Relaxed surfaces of ZrHf2AlC2 (P63/mmc)

Miller indices refer to the conventional cell with roughly a = 3.3 Å, c = 19.7 Å. A slab's termination, or an adsorbate's site, needn't be the most stable one. Unless it was free, the lattice is the bulk crystal's, which may come from another functional.

A (10-10) slab (8 Al, 16 C, 16 Hf and 8 Zr atoms), relaxed in r2SCAN:
48
Lattice="3.2998 0 0 0 19.7282 0 0 0 29.2887" pbc="T T F"
Al 0 4.932 8.096
Hf 1.65 2.572 8.615
Hf 1.65 7.292 8.615
C 0 1.38 9.398
C 0 8.484 9.398
Al 1.65 4.932 10.436
Zr 1.65 0.022 10.463
Zr 1.65 9.842 10.463
Hf 0 2.623 11.332
Hf 0 7.241 11.332
C 0 11.29 11.301
C 0 18.302 11.301
Hf 1.65 12.427 12.25
Hf 1.65 17.165 12.25
C 1.65 1.399 12.266
C 1.65 8.465 12.266
Zr 0 0.012 13.233
Zr 0 9.853 13.233
Al 0 4.932 13.297
Al 0 14.796 13.338
Hf 1.65 2.578 14.178
Hf 1.65 7.286 14.178
C 1.65 11.29 14.157
C 1.65 18.303 14.157
C 0 1.426 15.131
C 0 8.438 15.131
Hf 0 12.442 15.11
Hf 0 17.15 15.11
Al 1.65 4.932 15.95
Al 1.65 14.796 15.991
Zr 1.65 9.876 16.056
Zr 1.65 19.717 16.056
Hf 0 2.563 17.039
Hf 0 7.301 17.039
C 0 11.263 17.023
C 0 18.329 17.023
C 1.65 1.426 17.988
C 1.65 8.438 17.988
Hf 1.65 12.488 17.957
Hf 1.65 17.105 17.957
Zr 0 9.886 18.826
Zr 0 19.706 18.826
Al 0 14.796 18.853
C 1.65 11.244 19.89
C 1.65 18.348 19.89
Hf 0 12.436 20.673
Hf 0 17.156 20.673
Al 1.65 14.796 21.193

A (0001) slab (2 Al, 4 C, 4 Hf and 2 Zr atoms), relaxed in r2SCAN with the first 5 atoms held:
12
Lattice="3.2998 0 0 -1.6499 2.8577 0 0 0 32.3828" pbc="T T F"
Hf 0 1.905 12.673
Al 0 0 15.019
Hf 0 1.905 17.364
C 1.65 0.953 18.521
Zr 0 0 19.951
Hf 1.65 0.953 7.523
C 0 1.905 8.636
Zr 0 0 10.098
C 1.65 0.953 11.521
C 0 1.905 21.365
Hf 1.65 0.953 22.54
Al 0 0 24.81

A (10-12) slab (8 Al, 16 C, 16 Hf and 8 Zr atoms), relaxed in r2SCAN with the first 18 atoms held:
48
Lattice="3.2998 0 0 0 20.5394 0 0 0 28.334" pbc="T T F"
C 0 19.793 12.278
Hf 1.65 10.634 12.599
Zr 0 7.884 12.795
Zr 1.65 18.154 12.795
Hf 1.65 5.134 12.99
C 0 16.515 13.312
Hf 1.65 15.139 13.905
C 1.65 8.993 14.108
Al 1.65 2.352 14.167
C 0 5.98 14.226
Al 0 12.621 14.167
Hf 0 20.373 14.429
C 1.65 18.997 15.022
Hf 0 9.838 15.344
Zr 1.65 7.089 15.539
Zr 0 17.359 15.539
Hf 0 4.339 15.735
C 1.65 15.72 16.056
Hf 1.65 6.596 7.764
C 0 7.589 8.669
Al 1.65 3.824 8.975
Hf 0 1.395 9.057
C 1.65 0.036 9.497
Zr 1.65 8.629 10.146
Zr 0 18.964 10.152
Hf 0 5.899 10.283
C 1.65 17.329 10.556
Hf 0 15.974 11.157
Al 0 3.166 11.408
C 0 9.732 11.357
C 1.65 6.82 11.509
Hf 1.65 0.664 11.704
Al 1.65 13.41 11.683
Hf 0 14.309 16.63
Al 0 1.563 16.651
C 0 8.153 16.825
Al 1.65 11.807 16.926
C 1.65 5.241 16.977
Hf 1.65 19.539 17.177
C 0 18.184 17.778
Hf 1.65 9.073 18.051
Zr 0 6.344 18.188
Zr 1.65 16.548 18.182
C 0 14.937 18.837
Hf 1.65 13.578 19.277
Al 0 11.149 19.359
C 1.65 7.384 19.665
Hf 0 8.377 20.57

A (10-18) slab (12 Al, 24 C, 24 Hf and 12 Zr atoms), relaxed in r2SCAN with the first 26 atoms held:
72
Lattice="3.2998 0 0 0 30.1971 0 0 0 25.7624" pbc="T T F"
Hf 1.65 13.857 10.794
Hf 0 5.429 11.234
Hf 0 28.235 11.417
C 1.65 6.906 11.487
C 0 26.037 11.786
Al 0 1.012 11.948
Zr 0 8.562 11.948
Al 0 16.111 11.948
Zr 0 23.66 11.948
C 0 21.283 12.11
C 1.65 10.217 12.408
Hf 0 19.085 12.479
Hf 0 11.694 12.661
Hf 1.65 3.266 13.101
Hf 1.65 26.071 13.284
C 0 4.742 13.354
C 1.65 23.873 13.653
Zr 1.65 6.398 13.815
Al 1.65 13.947 13.815
Zr 1.65 21.497 13.815
Al 1.65 29.046 13.815
C 1.65 19.12 13.977
C 0 8.054 14.275
Hf 1.65 16.922 14.346
Hf 1.65 9.53 14.528
Hf 0 1.102 14.968
Hf 0 9.806 7.544
Hf 0 2.151 7.689
C 1.65 11.218 7.754
C 0 0.141 8.132
Zr 0 12.86 8.29
Zr 0 27.928 8.341
Al 0 5.005 8.369
C 0 25.659 8.519
C 1.65 14.551 8.573
Hf 0 23.58 8.74
Hf 0 15.934 8.966
Al 0 19.323 8.99
Hf 1.65 7.558 9.364
Hf 1.65 0.2 9.514
C 0 9.048 9.591
C 1.65 28.159 9.834
Al 1.65 3.16 10.043
Zr 1.65 10.716 10.11
Zr 1.65 25.838 10.065
C 1.65 23.44 10.154
Al 1.65 17.801 10.445
C 0 12.363 10.5
Hf 1.65 21.236 10.603
Hf 0 23.921 15.159
C 1.65 2.596 15.263
Al 0 27.355 15.317
C 0 21.717 15.608
Zr 0 4.244 15.653
Al 0 11.799 15.719
Zr 0 19.319 15.698
C 0 16.997 15.928
C 1.65 5.912 16.172
Hf 0 14.76 16.248
Hf 0 7.402 16.398
Al 1.65 25.834 16.772
Hf 1.65 29.223 16.797
Hf 1.65 21.576 17.023
C 0 0.409 17.189
C 1.65 19.497 17.243
Al 1.65 9.955 17.393
Zr 1.65 17.229 17.421
Zr 1.65 2.099 17.473
C 1.65 14.818 17.63
C 0 3.742 18.008
Hf 1.65 12.809 18.074
Hf 1.65 5.153 18.218

A (20-21) slab (16 Al, 32 C, 32 Hf and 16 Zr atoms), relaxed in r2SCAN with the first 57 atoms held:
96
Lattice="3.2998 0 0 1.6499 39.5597 0 0 0 30.2695" pbc="T T F"
C 3.3 10.99 11.76
Al 1.65 24.389 11.775
C 1.65 1.082 11.997
Zr 1.65 29.309 12.132
C 3.3 17.975 12.266
C 1.65 8.068 12.503
Al 1.65 34.228 12.488
Hf 3.3 21.981 12.556
Hf 1.65 12.074 12.794
Zr 1.65 39.147 12.844
Hf 3.3 26.66 12.895
Hf 1.65 16.753 13.132
Al 3.3 4.506 13.201
C 3.3 30.666 13.185
C 1.65 20.759 13.423
Zr 3.3 9.425 13.557
C 3.3 37.652 13.691
Al 3.3 14.345 13.913
C 1.65 27.744 13.929
Hf 1.65 2.098 13.981
Hf 1.65 31.751 14.219
Hf 1.65 6.777 14.32
Zr 3.3 19.264 14.269
C 1.65 10.783 14.61
Al 3.3 24.183 14.626
Hf 1.65 36.429 14.558
C 3.3 0.876 14.848
Zr 3.3 29.102 14.982
C 1.65 17.768 15.116
Al 3.3 34.021 15.338
C 3.3 7.861 15.354
Hf 1.65 21.775 15.406
Hf 3.3 11.868 15.644
Hf 1.65 26.453 15.745
Zr 3.3 38.94 15.695
Hf 3.3 16.546 15.983
C 1.65 30.46 16.035
Al 1.65 4.3 16.051
C 3.3 20.553 16.273
Zr 1.65 9.219 16.407
C 1.65 37.445 16.541
Hf 3.3 1.892 16.831
Al 1.65 14.138 16.763
C 3.3 27.538 16.779
Zr 1.65 19.057 17.12
Hf 3.3 31.544 17.069
Hf 3.3 6.57 17.17
Hf 3.3 36.223 17.408
C 3.3 10.577 17.461
Al 1.65 23.976 17.476
C 1.65 0.67 17.698
Zr 1.65 28.896 17.832
C 3.3 17.562 17.966
C 1.65 7.655 18.204
Al 1.65 33.815 18.189
Hf 3.3 21.568 18.257
Hf 1.65 11.661 18.494
Al 3.3 4.89 8.082
Hf 1.65 2.498 8.427
Hf 1.65 7.21 8.77
C 3.3 1.251 9.123
Al 3.3 24.542 9.45
C 3.3 8.34 9.64
Hf 1.65 22.137 9.841
Zr 3.3 39.385 10.09
Hf 1.65 26.86 10.167
Al 1.65 4.715 10.416
C 3.3 20.894 10.541
Zr 1.65 9.611 10.813
C 1.65 37.881 10.824
C 3.3 28.016 11.024
Hf 3.3 2.349 11.14
Hf 3.3 6.946 11.47
Zr 1.65 19.464 11.523
Hf 3.3 36.673 11.683
Zr 1.65 38.73 18.442
Hf 3.3 26.282 18.632
Hf 1.65 16.3 18.825
C 3.3 30.208 18.871
C 1.65 20.347 19.127
Zr 3.3 9.022 19.154
C 3.3 37.289 19.43
Al 3.3 13.922 19.537
C 1.65 27.352 19.66
Zr 3.3 18.841 19.862
Hf 1.65 31.369 19.868
Hf 1.65 36.049 20.139
C 1.65 10.294 20.331
Zr 3.3 28.741 20.594
Al 3.3 33.679 20.7
C 1.65 17.408 20.837
Hf 3.3 11.431 21.194
Hf 3.3 16.158 21.528
C 1.65 30.057 21.806
Al 1.65 13.758 21.871
Hf 3.3 31.225 22.482

A (10-11) slab (8 Al, 16 C, 16 Hf and 8 Zr atoms), relaxed in r2SCAN with the first 25 atoms held:
48
Lattice="3.2998 0 0 1.6499 19.9341 0 0 0 29.2762" pbc="T T F"
Al 1.65 14.234 11.742
C 3.3 10.631 12.183
Zr 1.65 19.115 12.449
C 1.65 7.664 12.716
Al 3.3 4.062 13.156
C 3.3 17.563 13.187
Hf 1.65 11.639 13.292
Hf 1.65 1.604 13.763
Zr 3.3 8.943 13.863
Hf 1.65 16.282 13.964
Hf 1.65 6.246 14.435
C 3.3 0.323 14.54
Al 3.3 13.824 14.571
C 1.65 10.222 15.011
Zr 3.3 18.705 15.278
C 3.3 7.254 15.544
Al 1.65 3.652 15.985
C 1.65 17.153 16.015
Hf 3.3 11.23 16.12
Hf 3.3 1.194 16.591
Zr 1.65 8.533 16.692
Hf 3.3 15.872 16.792
Hf 3.3 5.837 17.264
Al 1.65 13.414 17.399
C 3.3 19.847 17.368
Al 3.3 4.804 8.101
Hf 1.65 2.394 8.255
C 3.3 1.096 8.852
Hf 1.65 7.073 8.933
Zr 3.3 19.536 9.711
C 3.3 8.139 9.878
C 1.65 17.988 10.343
Al 1.65 4.46 10.41
Hf 3.3 2.044 10.946
Zr 1.65 9.332 11.138
Hf 3.3 16.725 11.116
Hf 3.3 6.623 11.603
C 1.65 0.702 11.701
C 3.3 9.76 17.819
Zr 1.65 18.298 18.004
C 1.65 6.839 18.38
Hf 1.65 10.842 18.904
C 3.3 16.787 18.886
Zr 3.3 8.153 19.418
Hf 1.65 15.499 19.503
Al 3.3 13.089 19.898
C 1.65 9.375 20.729
Hf 3.3 10.491 21.49

A (20-23) slab (16 Al, 32 C, 32 Hf and 16 Zr atoms), relaxed in r2SCAN with the first 51 atoms held:
96
Lattice="3.2998 0 0 1.6499 40.377 0 0 0 29.6285" pbc="T T F"
Hf 3.3 16.346 11.954
Zr 1.65 39.163 12.038
Hf 1.65 21.604 12.122
Al 1.65 13.852 12.387
Hf 1.65 31.647 12.354
C 3.3 10.228 12.574
Zr 3.3 28.918 12.736
C 3.3 37.564 12.665
C 3.3 20.271 12.807
C 1.65 7.23 12.898
Al 3.3 3.606 13.085
Hf 1.65 26.188 13.118
Zr 1.65 18.672 13.434
Hf 1.65 36.231 13.35
Hf 1.65 1.112 13.518
Hf 1.65 11.156 13.751
Al 3.3 33.737 13.783
C 1.65 30.113 13.971
Zr 3.3 8.426 14.132
C 3.3 17.072 14.061
C 1.65 40.157 14.203
C 3.3 27.115 14.294
Hf 1.65 5.696 14.514
Al 1.65 23.491 14.481
Hf 1.65 15.739 14.747
Zr 3.3 38.557 14.831
Hf 3.3 20.997 14.914
Hf 3.3 31.041 15.147
Al 3.3 13.245 15.18
C 1.65 9.621 15.367
Zr 1.65 28.311 15.529
C 1.65 36.957 15.458
C 1.65 19.665 15.6
C 3.3 6.623 15.69
Al 1.65 2.999 15.878
Hf 3.3 25.581 15.91
Hf 3.3 35.624 16.143
Zr 3.3 18.065 16.227
Hf 3.3 0.505 16.311
Hf 3.3 10.549 16.543
Al 1.65 33.13 16.576
C 3.3 29.506 16.763
Zr 1.65 7.819 16.925
C 1.65 16.465 16.854
C 3.3 39.55 16.996
C 1.65 26.509 17.087
Hf 3.3 5.089 17.307
Al 3.3 22.884 17.274
Hf 3.3 15.133 17.539
Zr 1.65 37.95 17.623
Hf 1.65 20.39 17.707
Hf 1.65 27.28 7.811
Hf 1.65 2.273 8.079
Al 3.3 4.694 8.089
C 3.3 0.935 8.583
C 3.3 28.336 8.643
Hf 1.65 6.902 9.083
Al 1.65 24.589 9.217
Zr 3.3 39.766 9.34
Hf 3.3 22.164 9.441
C 1.65 38.168 9.865
C 1.65 20.836 9.97
Zr 1.65 29.475 10.042
C 3.3 7.899 10.101
Al 1.65 4.191 10.367
Hf 3.3 26.758 10.369
Hf 3.3 36.862 10.558
Hf 3.3 1.744 10.738
Zr 3.3 19.269 10.739
C 3.3 30.662 11.177
C 1.65 17.679 11.263
Al 1.65 34.347 11.258
C 1.65 0.353 11.4
Zr 1.65 9.003 11.44
C 1.65 27.766 11.527
Hf 3.3 6.266 11.715
Al 3.3 24.095 11.683
Hf 1.65 30.476 17.915
Al 1.65 12.636 17.979
C 3.3 8.963 18.136
Zr 3.3 27.744 18.219
C 3.3 36.384 18.324
C 3.3 19.056 18.398
C 1.65 6.009 18.49
Hf 1.65 35.032 18.828
Zr 1.65 17.467 18.923
Al 3.3 32.627 19.091
Hf 1.65 9.966 19.294
Zr 3.3 7.247 19.617
C 1.65 28.871 19.619
C 3.3 15.899 19.692
Hf 1.65 14.57 20.218
Al 3.3 12.139 20.446
Hf 3.3 29.916 20.469
C 1.65 8.375 21.011
Hf 3.3 9.434 21.849

A (10-14) slab (10 Al, 20 C, 20 Hf and 10 Zr atoms), relaxed in r2SCAN:
60
Lattice="3.2998 0 0 0 22.8006 0 0 0 26.7534" pbc="T T F"
C 1.65 8.983 7.585
Hf 0 4.12 8.042
Zr 1.65 7.016 8.324
Hf 1.65 21.662 8.259
C 0 20.24 8.351
Hf 0 9.717 8.59
C 0 16.84 8.558
Zr 1.65 18.518 8.573
Al 0 1.23 8.714
Al 0 12.734 8.671
Hf 1.65 15.383 8.804
C 1.65 4.728 9.292
C 0 7.739 9.812
Hf 1.65 2.854 10.534
Hf 0 20.294 10.644
Al 1.65 11.392 10.736
Zr 0 5.608 10.825
C 1.65 18.784 10.827
Zr 0 17.105 10.949
C 1.65 15.388 11.016
Al 1.65 22.746 11.044
Hf 1.65 8.34 11.201
Hf 0 13.919 11.266
C 0 3.436 11.897
C 1.65 6.409 12.335
Hf 0 1.498 13.04
Hf 1.65 18.851 13.078
Al 0 9.908 13.286
C 0 17.353 13.286
Zr 1.65 4.237 13.377
Zr 1.65 15.637 13.377
C 0 13.921 13.468
Al 0 21.367 13.467
Hf 0 6.975 13.713
Hf 1.65 12.423 13.675
C 1.65 2.065 14.419
C 0 5.038 14.856
Hf 0 17.356 15.487
Hf 1.65 0.133 15.553
Al 1.65 8.529 15.709
C 1.65 15.887 15.737
Zr 0 14.169 15.804
Zr 0 2.866 15.929
C 1.65 12.49 15.926
Al 1.65 19.882 16.018
Hf 0 10.98 16.11
Hf 1.65 5.62 16.219
C 0 0.735 16.942
C 1.65 3.746 17.461
Hf 1.65 15.891 17.95
Al 0 7.244 18.04
Al 0 18.54 18.082
Zr 1.65 12.757 18.181
C 0 14.435 18.196
Hf 0 21.558 18.163
Zr 1.65 1.458 18.43
C 0 11.034 18.402
Hf 1.65 9.612 18.494
Hf 0 4.354 18.711
C 1.65 22.291 19.168

A (10-15) slab (10 Al, 20 C, 20 Hf and 10 Zr atoms), relaxed in r2SCAN with the first 24 atoms held:
60
Lattice="3.2998 0 0 1.6499 24.3591 0 0 0 26.2283" pbc="T T F"
Zr 3.3 1.284 11.039
Al 1.65 6.954 11.618
C 1.65 23.367 11.743
Hf 1.65 3.937 11.785
C 1.65 10.908 12.129
Hf 3.3 9.413 12.222
Zr 3.3 12.625 12.196
Hf 3.3 15.837 12.171
C 1.65 14.342 12.264
C 1.65 1.883 12.65
Hf 1.65 21.313 12.608
Al 1.65 18.296 12.775
Zr 3.3 23.966 13.354
Al 3.3 5.278 13.932
Hf 3.3 2.261 14.099
C 3.3 21.691 14.058
C 3.3 9.232 14.443
Hf 1.65 7.736 14.536
Zr 1.65 10.949 14.511
Hf 1.65 14.161 14.485
C 3.3 12.666 14.578
Hf 3.3 19.636 14.922
C 3.3 0.207 14.964
Al 3.3 16.619 15.089
C 1.65 14.272 7.512
Hf 3.3 12.847 7.631
C 1.65 17.705 7.611
Zr 3.3 15.989 7.676
Hf 3.3 19.142 7.66
Hf 3.3 0.165 8.06
C 1.65 4.991 8.207
Al 1.65 21.5 8.324
Zr 1.65 2.966 8.737
Hf 3.3 5.602 9.295
C 1.65 0.604 9.378
Al 3.3 8.53 9.53
C 3.3 12.585 9.796
Hf 1.65 11.09 9.919
Zr 1.65 14.32 9.914
C 3.3 16.011 9.931
Hf 1.65 17.537 9.902
C 3.3 3.516 10.311
Hf 3.3 22.945 10.331
Al 3.3 19.97 10.49
Zr 1.65 22.298 15.675
Al 1.65 3.905 15.912
Hf 1.65 0.652 16.359
C 1.65 20.07 16.4
Zr 3.3 9.306 16.738
Hf 3.3 6.137 16.783
C 1.65 7.561 16.834
Hf 3.3 12.452 16.787
C 1.65 10.978 16.901
Al 1.65 15.059 17.158
C 3.3 22.989 17.321
Hf 1.65 17.996 17.412
Al 3.3 2.634 17.702
Zr 3.3 20.628 17.978
C 3.3 18.602 18.502
Hf 1.65 23.465 18.601

A (10-17) slab (12 Al, 24 C, 24 Hf and 12 Zr atoms), relaxed in r2SCAN with the first 27 atoms held:
72
Lattice="3.2998 0 0 1.6499 28.0957 0 0 0 26.8599" pbc="T T F"
C 3.3 4.566 11.333
Hf 1.65 16.784 11.513
Al 1.65 27.489 11.516
C 3.3 18.274 11.668
Hf 3.3 2.397 11.848
Zr 1.65 19.957 12.017
Hf 1.65 9.421 12.187
C 3.3 21.639 12.367
Al 1.65 12.424 12.519
Hf 1.65 23.13 12.521
C 1.65 7.252 12.701
Zr 1.65 4.892 13.021
C 1.65 2.531 13.34
Hf 3.3 14.749 13.52
Al 3.3 25.455 13.522
C 1.65 16.24 13.674
Hf 1.65 0.362 13.854
Zr 3.3 17.922 14.024
Hf 3.3 7.386 14.193
C 1.65 19.605 14.373
Al 3.3 10.39 14.526
Hf 3.3 21.095 14.528
C 3.3 5.218 14.708
Zr 3.3 2.857 15.027
C 3.3 0.496 15.347
Hf 1.65 12.715 15.527
Al 1.65 23.42 15.529
Hf 1.65 20.925 7.546
C 3.3 22.348 7.666
Hf 3.3 6.477 7.927
Zr 1.65 24.019 8.101
Hf 1.65 13.31 8.202
Al 3.3 2.598 8.275
C 3.3 25.726 8.288
Hf 1.65 27.13 8.575
Al 1.65 16.2 8.683
C 1.65 11.351 8.816
Zr 1.65 9.053 9.014
C 1.65 6.604 9.297
Hf 3.3 18.793 9.506
C 1.65 20.295 9.635
Al 1.65 1.076 9.819
Hf 1.65 4.423 9.866
Zr 3.3 21.995 10.046
Hf 3.3 11.487 10.195
C 1.65 23.67 10.332
Al 3.3 14.465 10.477
Hf 3.3 25.184 10.544
C 3.3 9.29 10.652
Zr 3.3 6.946 11.013
C 3.3 14.223 15.722
Hf 1.65 26.413 15.888
Zr 1.65 15.892 15.999
Hf 1.65 5.394 16.191
Al 1.65 8.781 16.164
C 3.3 17.581 16.401
Hf 1.65 19.082 16.525
C 1.65 3.231 16.775
Zr 1.65 0.856 17.058
Al 3.3 21.59 17.328
C 3.3 26.643 17.438
Hf 3.3 10.763 17.486
Al 3.3 7.343 17.715
C 1.65 12.169 17.785
Zr 3.3 13.877 17.96
Hf 3.3 24.449 18.144
Hf 3.3 3.252 18.199
C 1.65 15.55 18.386
C 3.3 1.231 18.542
Hf 3.3 16.974 18.494
Zr 1.65 27.029 18.958
C 1.65 24.946 19.308

A (10-13) slab (8 Al, 16 C, 16 Hf and 8 Zr atoms), relaxed in r2SCAN with the first 21 atoms held:
48
Lattice="3.2998 0 0 1.6499 21.5105 0 0 0 28.4194" pbc="T T F"
C 1.65 16.402 11.892
Al 1.65 12.431 12.244
Hf 3.3 14.962 12.305
Hf 1.65 4.017 12.742
Zr 3.3 6.769 12.899
Hf 1.65 9.521 13.057
Hf 1.65 20.086 13.493
Al 1.65 1.106 13.554
C 3.3 18.646 13.906
C 3.3 4.698 14.076
Zr 1.65 16.955 14.21
C 1.65 7.701 14.343
C 3.3 15.263 14.513
Al 3.3 11.292 14.865
Hf 1.65 13.823 14.926
Hf 3.3 2.878 15.363
Zr 1.65 5.63 15.52
Hf 3.3 8.382 15.677
Hf 3.3 18.947 16.114
Al 1.65 21.478 16.175
C 1.65 17.507 16.527
Hf 1.65 6.141 7.748
Hf 3.3 0.811 8.37
Al 1.65 3.228 8.599
C 3.3 20.911 8.636
C 3.3 7.012 8.771
Zr 1.65 19.256 9.076
C 3.3 17.551 9.285
Hf 1.65 16.179 9.721
Hf 3.3 5.121 10.154
Zr 1.65 7.847 10.367
Al 3.3 2.26 10.935
Hf 3.3 21.257 10.911
C 1.65 19.766 11.274
C 1.65 5.877 11.49
Zr 3.3 18.111 11.631
C 3.3 8.794 11.714
C 1.65 3.626 16.712
Zr 3.3 15.841 16.739
C 3.3 6.518 16.908
Al 1.65 10.392 17.024
C 1.65 14.153 17.205
Hf 3.3 12.748 17.469
Zr 3.3 4.595 18.066
Hf 1.65 7.351 18.2
Al 3.3 9.616 19.038
C 1.65 5.501 19.632
Hf 3.3 6.475 20.579
